Relaxed structures from a DFT study of Sb on Si's site at the 30° Shockley partial in Si (Fd-3m)

They can include metastable forms and reference structures, such as a clean host or a free molecule. Learned potentials proposed many of the starting structures, and made any amorphous part.

The defect in the perfect supercell (SbSi575, charge -1), relaxed in r2SCAN:
576
Lattice="20.0042 -18.8602 0 20.0042 18.8602 0 0 0 15.3993" pbc="T T T"
Si 20.004 -16.503 -0.001
Si 22.226 -15.719 0.001
Si 15.558 -13.357 -0.001
Si 22.224 -13.361 0.002
Si 17.781 -12.573 0
Si 24.446 -12.577 0.003
Si 17.78 -10.216 0.001
Si 24.442 -10.22 0.004
Si 13.335 -9.43 -0.001
Si 20.002 -9.431 0.002
Si 26.665 -9.436 0.007
Si 13.335 -7.073 0
Si 20 -7.074 0.002
Si 26.64 -7.078 0.013
Si 8.891 -6.287 -0.001
Si 15.557 -6.288 0.001
Si 22.221 -6.287 0.003
Si 28.853 -6.28 0.037
Si 8.891 -3.93 0
Si 15.558 -3.931 0.002
Si 22.223 -3.93 0.002
Si 28.882 -3.922 -0.001
Si 35.568 -3.923 0.007
Si 11.114 -3.145 0.001
Si 17.781 -3.146 0.002
Si 24.444 -3.143 0.002
Si 31.095 -3.109 0.032
Si 4.446 -0.787 -0.001
Si 11.114 -0.788 0.002
Si 17.782 -0.789 0.002
Si 24.446 -0.786 0.001
Si 31.11 -0.756 0.008
Si 37.788 -0.783 -0.002
Si 6.668 -0.003 0.001
Si 13.337 -0.003 0.002
Si 20.004 -0.002 0.002
Si 26.668 0.002 0
Si 33.341 0.007 0
Si 6.667 2.355 0.002
Si 13.337 2.354 0.003
Si 20.005 2.355 0.001
Si 26.67 2.36 -0.001
Si 8.891 3.138 0.003
Si 15.561 3.137 0.002
Si 22.227 3.142 0
Si 35.563 3.146 -0.001
Si 8.888 5.495 0.004
Si 15.564 5.494 0.003
Si 22.228 5.499 -0.001
Si 11.113 6.277 0.004
Si 17.785 6.281 0.001
Si 11.108 8.635 0.012
Si 17.789 8.638 0.002
Si 13.346 9.377 0.016
Si 20.009 9.427 -0.002
Si 15.609 12.579 0.013
Si 13.434 11.716 0.164
Si 18.893 -15.717 1.924
Si 18.891 -13.36 1.925
Si 25.559 -13.362 1.928
Si 14.446 -12.573 1.924
Si 21.113 -12.575 1.926
Si 14.446 -10.215 1.924
Si 21.112 -10.218 1.927
Si 27.777 -10.221 1.931
Si 10.002 -9.43 1.923
Si 16.669 -9.431 1.925
Si 23.333 -9.432 1.929
Si 10.003 -7.073 1.923
Si 16.668 -7.074 1.926
Si 23.324 -7.075 1.932
Si 29.999 -7.083 1.934
Si 12.225 -6.288 1.924
Si 18.89 -6.288 1.927
Si 25.541 -6.286 1.938
Si 5.558 -3.93 1.923
Si 12.225 -3.931 1.926
Si 18.891 -3.932 1.927
Si 25.553 -3.928 1.928
Si 32.234 -3.922 1.931
Si 7.78 -3.145 1.924
Si 14.447 -3.146 1.926
Si 21.113 -3.145 1.927
Si 27.776 -3.14 1.93
Si 34.456 -3.137 1.929
Si 1.113 -0.786 1.924
Si 7.78 -0.788 1.926
Si 14.448 -0.788 1.927
Si 21.114 -0.787 1.926
Si 27.778 -0.782 1.925
Si 34.452 -0.78 1.924
Si 3.336 -0.001 1.924
Si 10.003 -0.004 1.927
Si 16.671 -0.004 1.927
Si 23.335 0 1.926
Si 29.996 0.016 1.933
Si 36.676 0.002 1.923
Si 3.334 2.356 1.926
Si 10.002 2.353 1.928
Si 16.672 2.353 1.927
Si 23.337 2.357 1.924
Si 30.002 2.37 1.926
Si 36.674 2.359 1.923
Si 5.556 3.14 1.927
Si 12.225 3.137 1.928
Si 18.894 3.14 1.926
Si 25.559 3.144 1.924
Si 32.227 3.147 1.924
Si 12.226 5.494 1.93
Si 18.895 5.497 1.926
Si 25.56 5.501 1.923
Si 32.228 5.504 1.923
Si 7.777 6.282 1.929
Si 14.454 6.266 1.934
Si 21.117 6.285 1.924
Si 27.782 6.288 1.923
Si 14.461 8.619 1.944
Si 21.119 8.642 1.924
Si 27.784 8.645 1.923
Si 9.996 9.422 1.934
Si 16.678 9.423 1.927
Si 23.341 9.429 1.923
Si 16.696 11.782 1.941
Si 23.341 11.787 1.922
Si 18.913 12.573 1.929
Si 25.563 12.573 1.922
Si 18.897 14.931 1.924
Si 21.119 15.717 1.923
Si 32.216 -6.28 1.969
Si 20.004 -16.503 3.849
Si 15.557 -13.359 3.849
Si 17.78 -12.574 3.85
Si 11.112 -10.215 3.848
Si 13.335 -9.43 3.849
Si 13.335 -7.073 3.85
Si 8.892 -6.287 3.848
Si 8.891 -3.93 3.849
Si 4.447 -3.144 3.848
Si 4.447 -0.787 3.849
Si 31.116 -0.781 3.849
Si 37.787 -0.785 3.848
Si 0.001 0 3.848
Si 33.338 0.003 3.849
Si 26.67 2.359 3.849
Si 33.339 2.36 3.848
Si 22.227 3.142 3.849
Si 35.562 3.144 3.848
Si 22.228 5.499 3.848
Si 28.892 5.506 3.849
Si 24.45 6.286 3.848
Si 31.116 6.288 3.848
Si 24.451 8.644 3.847
Si 20.009 9.427 3.849
Si 26.673 9.431 3.847
Si 26.675 11.788 3.847
Si 22.236 12.573 3.849
Si 22.23 14.93 3.848
Si 17.785 15.717 3.848
Si 22.227 -15.718 3.85
Si 22.225 -13.361 3.851
Si 24.448 -12.576 3.852
Si 17.779 -10.217 3.851
Si 24.445 -10.218 3.853
Si 20.001 -9.432 3.852
Si 26.668 -9.433 3.854
Si 19.997 -7.074 3.854
Si 26.665 -7.075 3.854
Si 15.557 -6.288 3.851
Si 22.218 -6.288 3.856
Si 28.888 -6.286 3.855
Si 15.558 -3.931 3.852
Si 22.223 -3.93 3.853
Si 28.892 -3.929 3.85
Si 35.567 -3.929 3.851
Si 11.114 -3.145 3.85
Si 17.781 -3.147 3.852
Si 24.445 -3.143 3.853
Si 31.113 -3.14 3.851
Si 11.114 -0.788 3.852
Si 17.782 -0.79 3.851
Si 24.446 -0.786 3.851
Si 6.669 -0.002 3.85
Si 13.337 -0.004 3.852
Si 20.003 -0.003 3.851
Si 26.668 0.001 3.85
Si 6.668 2.356 3.851
Si 13.337 2.353 3.853
Si 20.005 2.354 3.85
Si 8.891 3.14 3.852
Si 15.562 3.133 3.854
Si 28.89 3.15 3.851
Si 8.89 5.497 3.853
Si 15.566 5.488 3.857
Si 11.114 6.281 3.854
Si 17.785 6.281 3.851
Si 11.114 8.637 3.856
Si 17.788 8.638 3.852
Si 13.336 9.422 3.854
Si 13.344 11.781 3.869
Si 20.017 11.784 3.853
Si 15.564 12.574 3.851
Si 18.892 -15.717 5.773
Si 18.892 -13.36 5.774
Si 25.56 -13.362 5.777
Si 14.446 -12.573 5.773
Si 21.114 -12.575 5.776
Si 14.446 -10.216 5.774
Si 21.113 -10.218 5.777
Si 27.781 -10.219 5.777
Si 10.002 -9.43 5.773
Si 16.668 -9.431 5.775
Si 23.335 -9.431 5.777
Si 10.002 -7.073 5.774
Si 16.666 -7.074 5.776
Si 23.333 -7.074 5.777
Si 30.003 -7.076 5.777
Si 12.224 -6.288 5.775
Si 18.887 -6.288 5.777
Si 25.555 -6.287 5.777
Si 32.224 -6.285 5.774
Si 5.559 -3.93 5.773
Si 12.225 -3.931 5.776
Si 18.891 -3.931 5.777
Si 25.557 -3.929 5.776
Si 32.23 -3.927 5.773
Si 7.781 -3.145 5.774
Si 14.447 -3.146 5.776
Si 21.112 -3.144 5.777
Si 27.779 -3.142 5.775
Si 34.452 -3.141 5.772
Si 1.113 -0.786 5.773
Si 7.781 -0.787 5.775
Si 14.448 -0.789 5.777
Si 21.113 -0.787 5.776
Si 27.78 -0.785 5.774
Si 34.452 -0.784 5.772
Si 3.335 -0.001 5.774
Si 10.003 -0.003 5.776
Si 16.672 -0.007 5.777
Si 23.334 0 5.775
Si 30.002 0.003 5.772
Si 36.675 0.001 5.772
Si 16.674 2.348 5.777
Si 3.334 2.356 5.775
Si 10.003 2.354 5.777
Si 23.337 2.357 5.774
Si 30.004 2.361 5.772
Si 36.674 2.358 5.772
Si 5.557 3.141 5.776
Si 12.226 3.138 5.777
Si 18.894 3.139 5.776
Si 25.558 3.145 5.773
Si 32.227 3.145 5.772
Si 12.227 5.496 5.777
Si 18.897 5.496 5.775
Si 25.56 5.502 5.773
Si 32.227 5.503 5.772
Si 7.778 6.284 5.777
Si 14.45 6.279 5.777
Si 21.118 6.284 5.774
Si 27.781 6.291 5.772
Si 14.452 8.636 5.776
Si 21.12 8.641 5.773
Si 27.783 8.647 5.773
Si 9.999 9.427 5.777
Si 16.673 9.427 5.774
Si 23.342 9.429 5.772
Si 16.678 11.785 5.773
Si 23.347 11.786 5.772
Si 18.9 12.573 5.772
Si 25.567 12.573 5.772
Si 18.897 14.93 5.772
Si 21.119 15.716 5.772
Si 20.004 -16.503 7.698
Si 22.227 -15.718 7.699
Si 15.557 -13.359 7.698
Si 22.225 -13.36 7.7
Si 17.78 -12.574 7.699
Si 24.448 -12.575 7.701
Si 11.112 -10.215 7.698
Si 17.779 -10.217 7.7
Si 24.446 -10.218 7.702
Si 13.335 -9.43 7.699
Si 20.001 -9.432 7.701
Si 26.668 -9.432 7.701
Si 13.335 -7.073 7.7
Si 19.998 -7.074 7.7
Si 26.666 -7.075 7.701
Si 8.892 -6.287 7.699
Si 15.557 -6.288 7.701
Si 22.218 -6.288 7.699
Si 28.888 -6.286 7.698
Si 8.891 -3.93 7.7
Si 15.558 -3.931 7.702
Si 22.223 -3.93 7.701
Si 28.892 -3.929 7.699
Si 35.568 -3.929 7.693
Si 4.448 -3.144 7.698
Si 11.114 -3.145 7.7
Si 17.781 -3.147 7.702
Si 24.445 -3.143 7.699
Si 31.113 -3.139 7.694
Si 4.447 -0.786 7.698
Si 11.114 -0.788 7.701
Si 17.782 -0.79 7.702
Si 24.446 -0.785 7.699
Si 31.116 -0.78 7.696
Si 37.787 -0.785 7.696
Si 0.001 0 7.697
Si 6.669 -0.002 7.7
Si 13.337 -0.004 7.702
Si 20.003 -0.003 7.701
Si 26.668 0.002 7.697
Si 33.339 0.003 7.695
Si 6.668 2.356 7.701
Si 13.337 2.353 7.702
Si 20.005 2.355 7.701
Si 26.67 2.359 7.697
Si 33.339 2.361 7.696
Si 8.891 3.14 7.701
Si 15.562 3.133 7.7
Si 22.227 3.142 7.7
Si 28.89 3.15 7.694
Si 35.562 3.144 7.697
Si 8.89 5.497 7.702
Si 15.566 5.488 7.696
Si 22.229 5.499 7.699
Si 28.893 5.506 7.696
Si 11.114 6.281 7.701
Si 17.785 6.281 7.699
Si 24.45 6.286 7.698
Si 31.116 6.289 7.697
Si 11.114 8.638 7.698
Si 17.789 8.639 7.696
Si 24.451 8.644 7.697
Si 13.337 9.423 7.697
Si 20.01 9.427 7.696
Si 26.673 9.431 7.698
Si 13.344 11.781 7.68
Si 20.017 11.785 7.691
Si 26.675 11.788 7.699
Si 15.565 12.574 7.694
Si 22.236 12.573 7.695
Si 22.23 14.93 7.697
Si 17.785 15.718 7.695
Si 18.893 -15.717 9.623
Si 18.891 -13.36 9.624
Si 25.559 -13.362 9.626
Si 14.446 -12.572 9.623
Si 21.114 -12.575 9.625
Si 14.446 -10.215 9.624
Si 21.112 -10.218 9.626
Si 27.778 -10.221 9.625
Si 10.002 -9.43 9.623
Si 16.669 -9.431 9.625
Si 23.333 -9.432 9.625
Si 10.003 -7.073 9.624
Si 16.668 -7.073 9.626
Si 23.324 -7.075 9.623
Si 30 -7.082 9.618
Si 12.225 -6.288 9.625
Si 18.89 -6.288 9.626
Si 25.542 -6.285 9.616
Si 32.217 -6.279 9.579
Si 5.558 -3.93 9.623
Si 12.225 -3.931 9.626
Si 18.891 -3.931 9.627
Si 25.554 -3.928 9.624
Si 32.234 -3.921 9.615
Si 7.78 -3.145 9.624
Si 14.447 -3.146 9.626
Si 21.113 -3.144 9.626
Si 27.776 -3.139 9.62
Si 34.456 -3.136 9.614
Si 1.113 -0.786 9.622
Si 7.78 -0.788 9.625
Si 14.448 -0.788 9.627
Si 21.114 -0.787 9.626
Si 27.778 -0.781 9.622
Si 34.453 -0.779 9.619
Si 3.336 -0.001 9.623
Si 10.003 -0.004 9.626
Si 16.671 -0.004 9.627
Si 23.336 0 9.624
Si 29.997 0.016 9.612
Si 36.676 0.002 9.62
Si 3.334 2.356 9.624
Si 10.003 2.354 9.626
Si 16.672 2.353 9.626
Si 23.337 2.357 9.624
Si 30.002 2.37 9.618
Si 36.674 2.359 9.622
Si 5.557 3.141 9.625
Si 12.225 3.138 9.627
Si 18.894 3.14 9.626
Si 25.559 3.144 9.623
Si 32.227 3.147 9.62
Si 12.226 5.495 9.625
Si 18.895 5.497 9.624
Si 25.56 5.501 9.623
Si 32.228 5.504 9.622
Si 7.778 6.282 9.626
Si 14.454 6.266 9.62
Si 21.117 6.285 9.624
Si 27.782 6.288 9.622
Si 14.461 8.62 9.607
Si 21.119 8.642 9.622
Si 27.784 8.645 9.623
Si 9.996 9.422 9.62
Si 16.678 9.424 9.621
Si 23.341 9.429 9.622
Si 16.697 11.782 9.604
Si 23.342 11.787 9.622
Si 18.913 12.574 9.614
Si 25.563 12.573 9.623
Si 18.898 14.931 9.619
Si 21.12 15.717 9.621
Si 13.436 11.718 11.384
Si 20.004 -16.502 11.548
Si 22.227 -15.718 11.549
Si 15.558 -13.357 11.547
Si 22.224 -13.361 11.55
Si 17.781 -12.573 11.549
Si 11.113 -10.215 11.548
Si 17.78 -10.216 11.55
Si 13.335 -9.43 11.549
Si 26.665 -9.436 11.549
Si 13.335 -7.073 11.55
Si 26.64 -7.077 11.541
Si 8.891 -6.287 11.549
Si 28.854 -6.28 11.517
Si 8.891 -3.93 11.549
Si 35.568 -3.922 11.537
Si 4.447 -3.144 11.548
Si 24.444 -3.142 11.549
Si 31.095 -3.109 11.513
Si 4.446 -0.787 11.549
Si 24.447 -0.785 11.549
Si 31.11 -0.755 11.536
Si 37.789 -0.783 11.545
Si 0.003 0 11.547
Si 6.669 -0.002 11.549
Si 26.668 0.003 11.547
Si 33.341 0.007 11.543
Si 26.67 2.36 11.547
Si 33.34 2.364 11.546
Si 22.227 3.142 11.549
Si 28.891 3.148 11.546
Si 35.563 3.146 11.546
Si 22.228 5.499 11.548
Si 28.893 5.504 11.547
Si 17.785 6.281 11.549
Si 24.45 6.286 11.547
Si 31.116 6.288 11.547
Si 11.108 8.636 11.542
Si 17.79 8.638 11.546
Si 24.451 8.644 11.547
Si 13.347 9.379 11.535
Si 20.01 9.428 11.547
Si 26.672 9.431 11.547
Si 20.011 11.785 11.546
Si 26.674 11.788 11.548
Si 15.611 12.58 11.532
Si 22.232 12.573 11.547
Si 22.229 14.93 11.547
Si 17.789 15.719 11.545
Si 24.447 -12.577 11.55
Si 24.443 -10.22 11.551
Si 20.002 -9.431 11.551
Si 20 -7.074 11.552
Si 15.557 -6.288 11.551
Si 22.221 -6.287 11.551
Si 15.558 -3.931 11.551
Si 22.223 -3.93 11.551
Si 28.883 -3.922 11.55
Si 11.114 -3.145 11.55
Si 17.781 -3.146 11.551
Si 11.114 -0.788 11.551
Si 17.782 -0.789 11.552
Si 13.337 -0.003 11.552
Si 20.004 -0.002 11.551
Si 6.667 2.355 11.55
Si 13.337 2.354 11.552
Si 20.005 2.355 11.55
Si 8.891 3.138 11.551
Si 15.561 3.137 11.552
Si 8.888 5.496 11.551
Si 15.564 5.494 11.55
Si 11.114 6.278 11.551
Si 18.897 -15.713 13.473
Si 18.893 -13.356 13.474
Si 25.552 -13.369 13.476
Si 14.446 -12.573 13.473
Si 21.116 -12.573 13.475
Si 14.446 -10.216 13.474
Si 21.113 -10.216 13.476
Si 27.759 -10.239 13.477
Si 10.002 -9.43 13.473
Si 16.669 -9.431 13.475
Si 23.335 -9.431 13.477
Si 10.002 -7.073 13.473
Si 16.668 -7.074 13.476
Si 23.33 -7.074 13.477
Si 29.81 -7.141 13.477
Si 12.225 -6.288 13.474
Si 18.89 -6.288 13.476
Si 25.55 -6.285 13.477
Sb 32.227 -6.287 13.473
Si 5.558 -3.93 13.473
Si 12.225 -3.931 13.475
Si 18.891 -3.931 13.476
Si 25.551 -3.928 13.476
Si 32.227 -3.725 13.472
Si 7.78 -3.145 13.474
Si 14.447 -3.146 13.476
Si 21.113 -3.144 13.476
Si 27.771 -3.136 13.474
Si 34.491 -3.11 13.471
Si 1.111 -0.788 13.472
Si 7.78 -0.787 13.475
Si 14.448 -0.788 13.476
Si 21.114 -0.787 13.476
Si 27.778 -0.779 13.473
Si 34.463 -0.757 13.471
Si 3.334 -0.004 13.473
Si 10.003 -0.003 13.476
Si 16.671 -0.004 13.476
Si 23.336 0 13.475
Si 29.999 0.008 13.472
Si 36.688 0.014 13.471
Si 3.331 2.353 13.475
Si 10.003 2.355 13.476
Si 16.672 2.353 13.476
Si 23.337 2.357 13.474
Si 30.003 2.365 13.472
Si 36.678 2.368 13.472
Si 5.553 3.136 13.475
Si 12.226 3.139 13.477
Si 18.894 3.14 13.475
Si 25.559 3.144 13.473
Si 32.227 3.146 13.472
Si 12.226 5.497 13.477
Si 18.896 5.497 13.475
Si 25.56 5.502 13.472
Si 32.228 5.503 13.472
Si 7.77 6.267 13.477
Si 14.45 6.276 13.476
Si 21.117 6.285 13.473
Si 27.782 6.289 13.472
Si 14.461 8.635 13.475
Si 21.119 8.642 13.473
Si 27.783 8.646 13.472
Si 9.982 9.38 13.477
Si 16.681 9.421 13.474
Si 23.341 9.429 13.472
Si 16.683 11.777 13.472
Si 23.342 11.787 13.472
Si 18.902 12.573 13.471
Si 25.564 12.573 13.472
Si 18.895 14.93 13.471
Si 21.118 15.715 13.472
Si 11.113 -10.215 15.398
Si 4.447 -3.144 15.398
Si 0.002 0 15.398
Si 33.339 2.364 15.398
Si 28.891 3.147 15.398
Si 28.893 5.504 15.397
Si 24.45 6.286 15.397
Si 31.116 6.288 15.397
Si 24.451 8.644 15.397
Si 26.672 9.431 15.397
Si 20.011 11.785 15.397
Si 26.674 11.788 15.397
Si 22.231 12.573 15.396
Si 22.229 14.93 15.397
Si 17.788 15.718 15.397
